Relaxed structures: Im-3m Li(110) on I4/mmm Mn3Ga(100)

10 cells of Li(110) on 3 of Mn3Ga(100), with [1-1-2] along [011]; the film is strained by +1.0% and −3.7% in the plane and +1.3% along its normal. The learned potential PET-MAD placed the film on the substrate, for up to three pairs of terminations. DFT then relaxed up to 6 Å on each side of the interface, with the rest of the substrate held and the rest of the film rigid, and the same atoms of each slab alone.

The interface (Ga21Li50Mn63), relaxed in r2SCAN+rVV10:
134
Lattice="3.8025 7.2789 0 -7.605 7.2789 0 0 0 38.4" pbc="T T F"
Mn 0 0 7.471
Mn -1.901 1.82 7.471
Ga -3.803 3.639 7.471
Ga 0 3.639 7.471
Mn -5.704 5.459 7.471
Mn -1.901 5.459 7.471
Mn 1.901 5.459 7.471
Mn -3.803 7.279 7.471
Mn 0 7.279 7.471
Mn -5.704 9.099 7.471
Mn -1.901 9.099 7.471
Ga -3.803 10.918 7.471
Mn 0 1.82 9.372
Mn -1.901 3.639 9.372
Mn 1.901 3.639 9.372
Mn -3.803 5.459 9.372
Mn 0 5.459 9.372
Ga -5.704 7.279 9.372
Ga -1.901 7.279 9.372
Ga 1.901 7.279 9.372
Mn -3.803 9.099 9.372
Mn 0 9.099 9.372
Mn -1.901 10.918 9.372
Mn -3.802 12.738 9.372
Mn 0 0 11.273
Mn -1.901 1.82 11.273
Ga -3.803 3.639 11.273
Ga 0 3.639 11.273
Mn -5.704 5.459 11.273
Mn -1.901 5.459 11.273
Mn 1.901 5.459 11.273
Mn -3.803 7.279 11.273
Mn 0 7.279 11.273
Mn -5.704 9.099 11.273
Mn -1.901 9.099 11.273
Ga -3.803 10.918 11.273
Mn 0 1.82 13.175
Mn -1.901 3.639 13.175
Mn 1.901 3.639 13.175
Mn -3.803 5.459 13.175
Mn 0 5.459 13.175
Ga -5.704 7.279 13.175
Ga -1.901 7.279 13.175
Ga 1.901 7.279 13.175
Mn -3.803 9.099 13.175
Mn 0 9.099 13.175
Mn -1.901 10.918 13.175
Mn -3.802 12.738 13.175
Mn -1.898 1.816 15.06
Ga -3.804 3.644 15.067
Ga 0.001 3.639 15.066
Mn -5.704 5.465 15.065
Mn -1.898 5.468 15.062
Mn 1.897 5.461 15.061
Mn -3.801 7.28 15.074
Mn 0 7.285 15.07
Mn -5.705 9.09 15.062
Mn -1.899 9.096 15.065
Ga -3.799 10.916 15.068
Mn -3.802 14.55 15.07
Mn 0.001 1.789 16.934
Mn -0.001 5.483 16.936
Mn -1.913 3.648 16.966
Mn -3.8 5.484 16.962
Ga -5.706 7.272 17.003
Ga -1.895 7.29 17.001
Ga 1.901 7.275 16.988
Mn -3.799 9.082 16.964
Mn 0.005 9.095 16.959
Mn -5.691 10.908 16.97
Mn -1.898 10.923 16.987
Mn -3.805 12.743 16.963
Ga -0.004 3.624 18.782
Mn -1.869 1.836 18.909
Ga -3.804 3.673 18.903
Mn 1.857 5.426 18.922
Mn -1.853 5.466 18.928
Mn -5.743 9.092 18.935
Ga -3.787 10.902 18.905
Mn -3.79 7.291 19.032
Mn 0.023 7.303 19
Mn 3.771 7.25 19.011
Mn -1.88 9.119 18.976
Mn -1.904 12.738 18.979
Li -0.012 2.094 21.062
Li -0.058 5.031 21.058
Li -3.441 5.295 21.118
Li 1.803 7.232 21.142
Li -4.133 9.369 21.125
Li 0.487 9.594 21.131
Li -4.115 12.388 21.097
Li -5.757 7.098 21.214
Li -1.735 7.529 21.222
Li -1.853 10.931 21.151
Li -1.534 3.241 23.529
Li 1.721 4.59 23.543
Li -3.682 7.472 23.615
Li -0.938 6.073 23.719
Li -6.345 8.991 23.701
Li -0.66 8.965 23.7
Li -2.955 13.31 23.698
Li -4.184 4.606 23.764
Li 2.072 7.593 23.785
Li -3.244 10.383 23.758
Li -0.239 0.923 26.152
Li 0.141 3.835 26.152
Li -2.52 5.29 26.152
Li -5.182 6.746 26.152
Li 0.522 6.746 26.152
Li -2.14 8.202 26.152
Li -4.802 9.658 26.152
Li 0.902 9.658 26.152
Li -1.76 11.114 26.152
Li -4.422 12.569 26.152
Li -1.374 3.099 28.592
Li -4.036 4.555 28.592
Li 1.668 4.555 28.592
Li -0.994 6.011 28.592
Li -3.655 7.466 28.592
Li 2.048 7.466 28.592
Li -6.317 8.922 28.592
Li -0.613 8.922 28.592
Li -3.275 10.378 28.592
Li -2.895 13.29 28.592
Li -0.237 0.923 30.978
Li 0.143 3.835 30.978
Li -2.518 5.291 30.978
Li -5.18 6.747 30.978
Li 0.524 6.747 30.978
Li -2.138 8.202 30.978
Li -4.8 9.658 30.978
Li 0.904 9.658 30.978
Li -1.758 11.114 30.978
Li -4.42 12.57 30.978

The strained slab of Im-3m Li(110) alone (Li50), relaxed in r2SCAN+rVV10:
50
Lattice="3.8025 7.2789 0 -7.605 7.2789 0 0 0 23.04" pbc="T T F"
Li -0.332 1.187 6.691
Li 0.059 4.108 6.701
Li -2.598 5.553 6.694
Li -5.273 7.003 6.711
Li 0.429 7.022 6.69
Li -2.242 8.458 6.695
Li -4.894 9.92 6.699
Li 0.808 9.925 6.696
Li -1.861 11.364 6.696
Li -4.507 12.829 6.709
Li -1.391 3.16 9.085
Li -4.045 4.614 9.079
Li 1.654 4.619 9.093
Li -1.007 6.08 9.082
Li -3.671 7.529 9.096
Li 2.03 7.533 9.095
Li -6.335 8.982 9.094
Li -0.634 8.986 9.086
Li -3.301 10.441 9.091
Li -2.915 13.348 9.097
Li -0.234 0.92 11.524
Li 0.146 3.832 11.524
Li -2.516 5.287 11.524
Li -5.177 6.743 11.524
Li 0.526 6.743 11.524
Li -2.135 8.199 11.524
Li -4.797 9.655 11.524
Li 0.907 9.655 11.524
Li -1.755 11.111 11.524
Li -4.417 12.566 11.524
Li -1.369 3.096 13.963
Li -4.031 4.552 13.963
Li 1.673 4.552 13.963
Li -0.989 6.008 13.963
Li -3.651 7.464 13.963
Li 2.053 7.464 13.963
Li -6.313 8.919 13.963
Li -0.609 8.919 13.963
Li -3.271 10.375 13.963
Li -2.89 13.287 13.963
Li -0.232 0.92 16.35
Li 0.148 3.832 16.35
Li -2.514 5.288 16.35
Li -5.175 6.744 16.35
Li 0.528 6.744 16.35
Li -2.133 8.199 16.35
Li -4.795 9.655 16.35
Li 0.909 9.655 16.35
Li -1.753 11.111 16.35
Li -4.415 12.567 16.35
